Relaxed point defects in Dy3Ag3Bi4 (I-43d)

Each is one defect in a periodic cell, named by the atoms that it adds and removes. Nearby atoms may have rearranged, and its site needn't be the most stable one. Unless it was free, the lattice is the bulk crystal's, which may come from another functional.

Dy in place of one Bi atom (Ag18Bi23Dy19, charge +4), relaxed in r2SCAN:
60
Lattice="0 -10.1049 0 0 0 10.1049 -15.1573 -5.0524 5.0524" pbc="T T T"
Bi -0.853 -6.16 0.943
Dy -0.023 -2.578 1.278
Bi -3.316 -1.615 1.63
Dy -6.359 -10.116 2.516
Ag -1.207 -9.93 2.464
Dy -3.918 -5.065 2.534
Bi -3.454 -8.486 3.443
Bi -6.754 -6.693 3.393
Ag -5.028 -2.501 3.748
Dy -10.09 -7.599 3.791
Bi -9.262 -10.984 4.126
Bi -0.96 -4.21 4.133
Bi -11.195 -4.112 4.147
Dy -0.147 -7.499 4.189
Dy -12.507 -10.952 4.883
Ag -7.566 -8.869 5.022
Dy -7.556 -3.778 5.03
Ag -2.668 -6.294 5.097
Dy -2.568 -1.235 5.051
Ag -12.731 -6.238 5.154
Bi -5.951 -11.022 5.919
Bi -4.211 -4.122 5.952
Ag -10.175 -12.657 6.244
Ag -0.053 -2.512 6.204
Dy -13.821 -13.805 6.327
Dy -5.096 -7.59 6.371
Bi -11.794 -8.442 6.71
Bi -8.411 -6.745 6.679
Bi -1.691 -8.452 6.796
Dy -8.791 -10.182 7.533
Dy -1.248 -5.021 7.543
Ag -13.944 -10.201 7.585
Ag -3.813 -10.194 7.573
Ag -6.328 -5.05 7.597
Dy -11.007 -5.214 7.68
Bi -11.794 -11.777 8.381
Bi -8.469 -3.398 8.415
Bi -1.629 -1.687 8.467
Ag -10.033 -7.713 8.845
Dy -5.003 -2.597 8.87
Bi -14.204 -5.864 9.039
Bi -5.946 -9.251 9.208
Bi -4.183 -5.962 9.23
Ag -12.564 -13.907 10.039
Dy -12.677 -8.823 10.024
Dy -2.647 -8.827 10.002
Ag -7.536 -11.417 10.078
Dy -7.584 -6.312 10.123
Ag -2.48 -3.881 10.152
Bi -9.144 -9.251 10.972
Bi -10.996 -5.996 10.979
Dy -10.059 -12.632 11.333
Ag -5.075 -7.607 11.383
Bi -13.45 -11.786 11.763
Bi -6.732 -3.432 11.769
Ag -11.355 -10.015 12.463
Dy -13.92 -5.125 12.522
Ag -8.928 -5.04 12.693
Bi -13.538 -8.357 13.448
Ag -15.021 -12.73 13.941

Dy in place of one Bi atom (Ag18Bi23Dy19, charge -2), relaxed in r2SCAN:
60
Lattice="0 -10.1049 0 0 0 10.1049 -15.1573 -5.0524 5.0524" pbc="T T T"
Bi -0.906 -6.084 0.895
Dy -0.008 -2.386 1.346
Bi -3.392 -1.593 1.658
Ag -1.231 -9.905 2.417
Dy -6.312 -10.123 2.503
Dy -3.848 -5.027 2.503
Bi -6.695 -6.71 3.41
Bi -3.49 -8.483 3.498
Dy -10.127 -7.584 3.798
Ag -5.038 -2.489 3.789
Bi -9.246 -11.027 4.112
Dy -0.189 -7.543 4.085
Bi -11.128 -4.199 4.106
Bi -0.938 -4.171 4.112
Dy -12.55 -11.111 4.804
Ag -7.583 -8.879 5.011
Dy -7.549 -3.8 5.02
Dy -2.495 -1.205 5.042
Ag -2.655 -6.252 5.09
Ag -12.747 -6.242 5.222
Bi -5.967 -11.002 5.977
Bi -4.196 -4.091 5.977
Ag -10.178 -12.728 6.221
Dy -13.945 -13.884 6.272
Dy -5.094 -7.616 6.345
Ag -0.042 -2.557 6.295
Bi -11.724 -8.507 6.671
Bi -8.424 -6.733 6.68
Bi -1.697 -8.373 6.771
Ag -13.953 -10.192 7.495
Dy -8.883 -10.207 7.513
Ag -3.779 -10.152 7.602
Dy -1.252 -5.056 7.597
Ag -6.32 -5.028 7.589
Dy -11.166 -5.254 7.696
Bi -11.858 -11.879 8.332
Bi -8.518 -3.438 8.423
Bi -1.589 -1.591 8.486
Ag -10.023 -7.713 8.851
Dy -4.986 -2.559 8.888
Bi -5.938 -9.238 9.206
Bi -14.332 -5.903 9.17
Bi -4.171 -5.935 9.22
Ag -7.553 -11.431 10.045
Dy -12.713 -8.864 9.971
Ag -12.637 -13.94 10.113
Dy -2.414 -8.779 10.073
Dy -7.558 -6.328 10.104
Ag -2.441 -3.789 10.129
Bi -9.103 -9.255 10.968
Bi -11.007 -6.029 10.999
Dy -10.119 -12.684 11.346
Ag -5.002 -7.606 11.362
Bi -13.498 -11.651 11.666
Bi -6.711 -3.438 11.752
Ag -11.319 -10.004 12.446
Ag -8.869 -5.084 12.645
Dy -13.914 -5.086 12.716
Bi -13.472 -8.378 13.473
Ag -14.973 -12.719 13.911

Dy in place of one Bi atom (Ag18Bi23Dy19, charge +3, atomic moments summing to 0.7 μB), relaxed in r2SCAN:
60
Lattice="0 -10.1049 0 0 0 10.1049 -15.1573 -5.0524 5.0524" pbc="T T T"
Bi -0.836 -6.125 0.923
Dy -0.019 -2.511 1.311
Bi -3.341 -1.603 1.649
Ag -1.197 -9.913 2.432
Dy -6.352 -10.121 2.519
Dy -3.918 -5.063 2.546
Bi -6.746 -6.699 3.401
Bi -3.464 -8.488 3.466
Dy -10.088 -7.599 3.773
Ag -5.034 -2.494 3.765
Bi -9.258 -11 4.118
Bi -0.961 -4.216 4.136
Bi -11.182 -4.129 4.131
Dy -0.164 -7.529 4.15
Dy -12.514 -10.953 4.876
Ag -7.573 -8.875 5.026
Dy -7.548 -3.784 5.037
Dy -2.55 -1.219 5.034
Ag -2.66 -6.295 5.108
Ag -12.728 -6.239 5.148
Bi -5.95 -11.013 5.946
Bi -4.209 -4.12 5.954
Ag -10.177 -12.677 6.235
Ag -0.069 -2.538 6.229
Dy -13.833 -13.812 6.276
Dy -5.099 -7.606 6.368
Bi -11.777 -8.442 6.695
Bi -8.415 -6.734 6.67
Bi -1.683 -8.447 6.797
Dy -8.798 -10.199 7.531
Ag -13.942 -10.171 7.584
Ag -3.795 -10.184 7.591
Ag -6.323 -5.048 7.599
Dy -1.278 -5.021 7.571
Dy -11.053 -5.243 7.671
Bi -11.828 -11.817 8.349
Bi -8.486 -3.413 8.418
Bi -1.617 -1.673 8.486
Ag -10.019 -7.719 8.839
Dy -5.002 -2.588 8.877
Bi -14.264 -5.881 9.094
Bi -5.945 -9.25 9.208
Bi -4.178 -5.953 9.241
Ag -12.583 -13.926 10.038
Dy -12.674 -8.807 10.022
Dy -2.602 -8.818 10.049
Ag -7.541 -11.422 10.073
Dy -7.563 -6.316 10.124
Ag -2.479 -3.856 10.173
Bi -9.138 -9.255 10.969
Bi -10.979 -5.998 10.968
Dy -10.076 -12.65 11.327
Ag -5.064 -7.612 11.385
Bi -13.459 -11.769 11.729
Bi -6.727 -3.43 11.767
Ag -11.351 -10.025 12.454
Dy -13.917 -5.129 12.519
Ag -8.91 -5.045 12.682
Bi -13.521 -8.357 13.443
Ag -15.007 -12.697 13.917

Dy in place of one Bi atom (Ag18Bi23Dy19, charge +1, atomic moments summing to 0.7 μB), relaxed in r2SCAN:
60
Lattice="0 -10.1049 0 0 0 10.1049 -15.1573 -5.0524 5.0524" pbc="T T T"
Bi -0.836 -6.076 0.89
Dy -0.014 -2.406 1.343
Bi -3.375 -1.595 1.675
Ag -1.206 -9.893 2.41
Dy -6.341 -10.122 2.515
Dy -3.898 -5.053 2.546
Bi -6.719 -6.709 3.397
Bi -3.484 -8.49 3.501
Dy -10.095 -7.586 3.772
Ag -5.051 -2.495 3.782
Bi -9.256 -11.009 4.109
Dy -0.193 -7.561 4.108
Bi -11.137 -4.187 4.112
Bi -0.957 -4.2 4.141
Dy -12.54 -11.004 4.837
Ag -7.575 -8.878 5.026
Dy -7.554 -3.797 5.032
Dy -2.524 -1.218 5.028
Ag -2.654 -6.28 5.117
Ag -12.73 -6.241 5.185
Bi -5.955 -11.01 5.973
Bi -4.209 -4.109 5.963
Dy -13.915 -13.85 6.245
Ag -10.179 -12.7 6.217
Ag -0.059 -2.553 6.275
Dy -5.099 -7.619 6.36
Bi -11.744 -8.474 6.675
Bi -8.42 -6.727 6.671
Bi -1.68 -8.423 6.789
Dy -8.835 -10.204 7.519
Ag -13.947 -10.152 7.568
Ag -3.775 -10.167 7.604
Ag -6.321 -5.041 7.598
Dy -1.28 -5.035 7.602
Dy -11.124 -5.268 7.657
Bi -11.863 -11.871 8.316
Bi -8.509 -3.43 8.416
Bi -1.603 -1.653 8.502
Ag -10.014 -7.718 8.836
Dy -4.995 -2.57 8.884
Bi -5.94 -9.246 9.207
Bi -14.327 -5.897 9.161
Bi -4.166 -5.94 9.238
Dy -12.687 -8.817 10.009
Ag -12.614 -13.942 10.064
Ag -7.55 -11.426 10.057
Dy -2.496 -8.808 10.077
Dy -7.542 -6.328 10.119
Ag -2.472 -3.819 10.183
Bi -9.124 -9.257 10.962
Bi -10.974 -6.008 10.967
Dy -10.101 -12.669 11.332
Ag -5.022 -7.621 11.375
Bi -13.479 -11.702 11.676
Bi -6.716 -3.43 11.752
Ag -11.338 -10.011 12.449
Dy -13.904 -5.103 12.589
Ag -8.877 -5.065 12.652
Bi -13.498 -8.362 13.459
Ag -14.973 -12.686 13.894

Dy in place of one Bi atom (Ag18Bi23Dy19, charge -1, atomic moments summing to 0.8 μB), relaxed in r2SCAN:
60
Lattice="0 -10.1049 0 0 0 10.1049 -15.1573 -5.0524 5.0524" pbc="T T T"
Bi -0.884 -6.046 0.875
Dy -0.008 -2.398 1.349
Bi -3.394 -1.594 1.667
Ag -1.234 -9.903 2.425
Dy -6.328 -10.118 2.506
Dy -3.862 -5.04 2.519
Bi -6.699 -6.713 3.397
Bi -3.492 -8.48 3.5
Dy -10.114 -7.582 3.795
Ag -5.048 -2.493 3.785
Bi -9.254 -11.015 4.113
Dy -0.177 -7.557 4.097
Bi -11.116 -4.202 4.111
Bi -0.94 -4.18 4.132
Dy -12.564 -11.098 4.803
Ag -7.577 -8.877 5.019
Dy -7.563 -3.798 5.021
Dy -2.504 -1.212 5.035
Ag -2.651 -6.261 5.098
Ag -12.743 -6.253 5.204
Bi -5.959 -11.007 5.973
Bi -4.2 -4.097 5.965
Ag -10.183 -12.712 6.223
Dy -13.938 -13.887 6.269
Dy -5.092 -7.614 6.344
Ag -0.038 -2.546 6.292
Bi -11.731 -8.503 6.672
Bi -8.426 -6.726 6.672
Bi -1.691 -8.385 6.775
Ag -13.947 -10.19 7.524
Dy -8.875 -10.204 7.51
Ag -3.772 -10.151 7.6
Ag -6.322 -5.03 7.584
Dy -1.254 -5.048 7.601
Dy -11.177 -5.253 7.676
Bi -11.854 -11.887 8.343
Bi -8.514 -3.434 8.419
Bi -1.597 -1.624 8.492
Ag -10.018 -7.712 8.838
Dy -4.995 -2.553 8.878
Bi -5.94 -9.239 9.2
Bi -14.331 -5.897 9.171
Bi -4.169 -5.932 9.222
Ag -7.554 -11.427 10.047
Dy -12.701 -8.858 9.977
Ag -12.623 -13.949 10.121
Dy -2.421 -8.785 10.069
Dy -7.547 -6.333 10.107
Ag -2.468 -3.791 10.147
Bi -9.111 -9.253 10.96
Bi -10.987 -6.031 10.992
Dy -10.116 -12.677 11.349
Ag -5.002 -7.616 11.358
Bi -13.495 -11.66 11.673
Bi -6.708 -3.431 11.745
Ag -11.324 -9.996 12.447
Ag -8.864 -5.08 12.643
Dy -13.912 -5.078 12.708
Bi -13.484 -8.38 13.468
Ag -14.976 -12.713 13.912

Dy in place of one Ag atom (Ag17Bi24Dy19, charge +2), loosely relaxed in r2SCAN:
60
Lattice="0 -10.1049 0 0 0 10.1049 -15.1573 -5.0524 5.0524" pbc="T T T"
Bi -0.853 -5.944 0.917
Bi -3.366 -1.611 1.627
Dy -6.366 -10.104 2.519
Ag -1.226 -10.09 2.511
Dy -3.744 -5.045 2.517
Bi -3.382 -8.485 3.396
Bi -6.666 -6.694 3.431
Ag -5.025 -2.442 3.737
Dy -10.137 -7.606 3.773
Bi -0.892 -4.155 4.143
Bi -9.288 -10.964 4.165
Bi -11.046 -4.148 4.169
Dy -7.657 -3.572 4.803
Ag -7.556 -8.891 5.006
Ag -12.632 -6.322 5.026
Ag -2.484 -6.31 5.032
Dy -2.483 -1.253 5.044
Dy -12.636 -11.344 5.064
Bi -14.264 -14.26 5.92
Bi -4.176 -4.1 5.853
Bi -5.966 -11.024 5.976
Dy -4.92 -7.829 6.107
Ag -10.103 -12.651 6.329
Dy -15.103 -7.586 6.331
Bi -8.499 -6.718 6.524
Bi -11.769 -8.46 6.698
Bi -1.633 -8.454 6.707
Ag -13.886 -10.108 7.608
Dy -8.93 -10.091 7.579
Ag -3.764 -10.11 7.609
Dy -6.32 -5.101 7.604
Dy -1.286 -5.058 7.58
Dy -11.447 -5.033 7.572
Bi -1.625 -1.665 8.439
Bi -11.757 -11.755 8.465
Bi -8.484 -3.364 8.557
Dy -15.119 -12.624 8.83
Ag -10.069 -7.516 8.799
Dy -4.94 -2.299 9.029
Bi -6.003 -9.178 9.176
Bi -14.271 -5.932 9.223
Bi -4.108 -6.051 9.287
Ag -12.617 -13.892 10.128
Ag -7.57 -11.337 10.143
Dy -12.627 -8.807 10.059
Dy -2.461 -8.819 10.102
Ag -2.467 -3.8 10.12
Dy -7.678 -6.488 10.416
Bi -9.276 -9.236 10.958
Bi -11.011 -5.956 11.007
Ag -15.135 -7.607 11.348
Dy -10.138 -12.604 11.378
Ag -5.039 -7.661 11.395
Bi -13.539 -11.708 11.708
Bi -6.688 -3.431 11.727
Ag -11.415 -10.082 12.607
Dy -13.937 -5.045 12.624
Ag -8.889 -5.05 12.681
Bi -13.557 -8.472 13.519
Ag -15.114 -12.592 13.885

Dy in place of one Ag atom (Ag17Bi24Dy19, charge +1, atomic moments summing to 0.8 μB), loosely relaxed in r2SCAN:
60
Lattice="0 -10.1049 0 0 0 10.1049 -15.1573 -5.0524 5.0524" pbc="T T T"
Bi -0.844 -5.928 0.925
Bi -3.454 -1.599 1.592
Ag -1.245 -10.176 2.504
Dy -3.802 -5.013 2.519
Dy -6.355 -10.092 2.558
Bi -3.335 -8.45 3.242
Bi -6.56 -6.714 3.457
Dy -10.286 -7.646 3.573
Ag -4.942 -2.545 3.818
Bi -0.925 -4.099 4.138
Bi -9.213 -10.89 4.181
Bi -11.189 -3.991 4.166
Ag -12.653 -6.296 5.015
Ag -2.394 -6.298 4.983
Dy -12.619 -11.252 5.071
Dy -7.493 -3.554 5.141
Dy -2.5 -1.296 5.061
Ag -7.528 -8.745 5.191
Bi -14.308 -14.256 5.931
Bi -5.892 -10.971 5.926
Dy -4.676 -7.89 5.932
Bi -4.387 -4.376 6.014
Bi -9.002 -6.48 6.06
Ag -10.104 -12.602 6.337
Dy -15.086 -7.599 6.348
Bi -1.615 -8.498 6.696
Bi -11.785 -8.424 6.757
Dy -8.915 -10.063 7.575
Dy -11.512 -4.955 7.596
Dy -1.286 -5.021 7.566
Ag -3.753 -10.213 7.687
Ag -13.887 -10.108 7.669
Dy -6.664 -6.224 7.773
Bi -8.345 -3.492 8.419
Bi -11.716 -11.725 8.505
Bi -1.584 -1.674 8.466
Ag -9.836 -7.363 8.718
Dy -15.091 -12.654 8.811
Dy -5.049 -2.673 8.775
Bi -5.96 -9.134 9.117
Bi -14.262 -5.908 9.248
Bi -4.065 -5.871 9.245
Ag -7.524 -11.34 10.022
Dy -12.546 -8.732 10.043
Dy -2.45 -8.781 10.093
Ag -12.609 -13.858 10.186
Ag -2.439 -3.758 10.163
Dy -7.751 -6.192 10.692
Bi -9.234 -9.2 10.897
Bi -10.965 -5.893 11.01
Ag -15.123 -7.603 11.345
Ag -5.069 -7.566 11.281
Dy -10.025 -12.632 11.355
Bi -13.578 -11.67 11.686
Bi -6.752 -3.317 11.832
Ag -11.374 -10.183 12.535
Dy -13.961 -5.036 12.635
Ag -8.894 -4.965 13.027
Bi -13.527 -8.482 13.486
Ag -15.1 -12.562 13.886

Ag in place of one Bi atom (Ag19Bi23Dy18, charge -4), relaxed in r2SCAN:
60
Lattice="0 -10.1049 0 0 0 10.1049 -15.1573 -5.0524 5.0524" pbc="T T T"
Bi -0.85 -5.997 0.877
Bi -3.437 -1.623 1.647
Ag -1.242 -10.047 2.44
Dy -6.334 -10.115 2.518
Dy -3.822 -5.075 2.493
Bi -3.461 -8.495 3.425
Bi -6.675 -6.742 3.39
Dy -10.094 -7.608 3.81
Ag -5.028 -2.529 3.8
Bi -9.189 -11.014 4.135
Bi -0.925 -4.121 4.114
Bi -11.061 -4.194 4.195
Ag -12.697 -6.336 5.039
Ag -2.447 -6.328 4.976
Dy -7.56 -3.794 5.03
Dy -2.476 -1.22 5.039
Dy -12.723 -11.597 5.101
Ag -7.546 -8.871 5.106
Ag -14.298 -14.299 5.87
Bi -4.149 -4.196 5.928
Bi -5.936 -11.038 5.986
Ag -10.066 -12.65 6.317
Dy -4.998 -7.584 6.296
Dy -15.136 -7.41 6.316
Bi -1.665 -8.464 6.649
Bi -11.708 -8.486 6.662
Bi -8.467 -6.656 6.651
Dy -11.737 -4.937 7.448
Ag -13.892 -10.05 7.569
Dy -8.946 -10.092 7.594
Ag -3.785 -10.097 7.628
Dy -1.264 -5.059 7.589
Ag -6.319 -5.03 7.576
Bi -11.76 -11.769 8.474
Bi -8.515 -3.46 8.505
Bi -1.665 -1.667 8.457
Dy -15.054 -12.725 8.616
Ag -10.142 -7.427 8.789
Dy -5.027 -2.533 8.877
Bi -6.009 -9.224 9.186
Bi -14.32 -5.91 9.218
Bi -4.155 -5.939 9.199
Ag -7.594 -11.392 10.087
Dy -12.62 -8.818 10.081
Dy -2.324 -8.832 10.112
Dy -7.59 -6.345 10.106
Ag -2.477 -3.794 10.147
Ag -12.623 -13.915 10.195
Bi -9.255 -9.206 10.945
Bi -11.016 -5.976 11.073
Ag -5.01 -7.633 11.313
Dy -10.107 -12.666 11.411
Ag -15.14 -7.6 11.375
Bi -13.543 -11.667 11.679
Bi -6.678 -3.436 11.734
Ag -11.377 -10.122 12.66
Ag -8.838 -5.069 12.676
Dy -13.953 -5.04 12.782
Bi -13.541 -8.53 13.523
Ag -15.117 -12.672 13.863

Ag in place of one Bi atom (Ag19Bi23Dy18, charge -3, atomic moments summing to 0.6 μB), relaxed in r2SCAN:
60
Lattice="0 -10.1049 0 0 0 10.1049 -15.1573 -5.0524 5.0524" pbc="T T T"
Bi -0.857 -6.003 0.881
Bi -3.423 -1.611 1.652
Dy -6.336 -10.107 2.522
Ag -1.245 -10.013 2.466
Dy -3.822 -5.055 2.497
Bi -3.473 -8.483 3.444
Bi -6.684 -6.726 3.396
Dy 0 -7.645 3.706
Dy -10.093 -7.606 3.787
Ag -5.03 -2.509 3.799
Bi -9.204 -11.013 4.139
Bi -0.922 -4.141 4.134
Bi -11.063 -4.201 4.177
Dy -12.693 -11.51 5.028
Ag -12.668 -6.349 5.046
Ag -2.507 -6.303 5.012
Dy -7.559 -3.792 5.021
Dy -2.474 -1.223 5.043
Ag -7.558 -8.861 5.094
Ag -14.372 -14.408 5.788
Bi -4.162 -4.163 5.941
Bi -5.941 -11.019 5.988
Ag -10.083 -12.67 6.295
Dy -5.024 -7.58 6.319
Dy -15.115 -7.418 6.363
Bi -11.718 -8.509 6.669
Bi -1.657 -8.441 6.663
Bi -8.476 -6.655 6.659
Dy -11.629 -5.036 7.479
Ag -13.911 -10.094 7.569
Dy -8.926 -10.119 7.583
Ag -3.77 -10.099 7.617
Dy -1.268 -5.053 7.602
Ag -6.322 -5.022 7.577
Bi -11.794 -11.815 8.423
Bi -8.52 -3.449 8.488
Bi -1.638 -1.645 8.474
Ag -10.118 -7.495 8.804
Dy -5.01 -2.524 8.878
Bi -5.985 -9.22 9.192
Bi -14.322 -5.91 9.216
Bi -4.16 -5.924 9.212
Ag -7.583 -11.393 10.081
Dy -12.639 -8.835 10.063
Dy -2.345 -8.803 10.118
Dy -7.576 -6.331 10.102
Ag -12.63 -13.925 10.163
Ag -2.458 -3.781 10.152
Bi -9.23 -9.218 10.942
Bi -11.007 -5.977 11.043
Ag -5.016 -7.617 11.33
Dy -10.111 -12.673 11.387
Ag -15.139 -7.596 11.381
Bi -13.53 -11.676 11.674
Bi -6.683 -3.426 11.74
Ag -11.361 -10.107 12.615
Ag -8.843 -5.064 12.663
Dy -13.921 -5.038 12.76
Bi -13.527 -8.528 13.52
Ag -15.094 -12.666 13.871
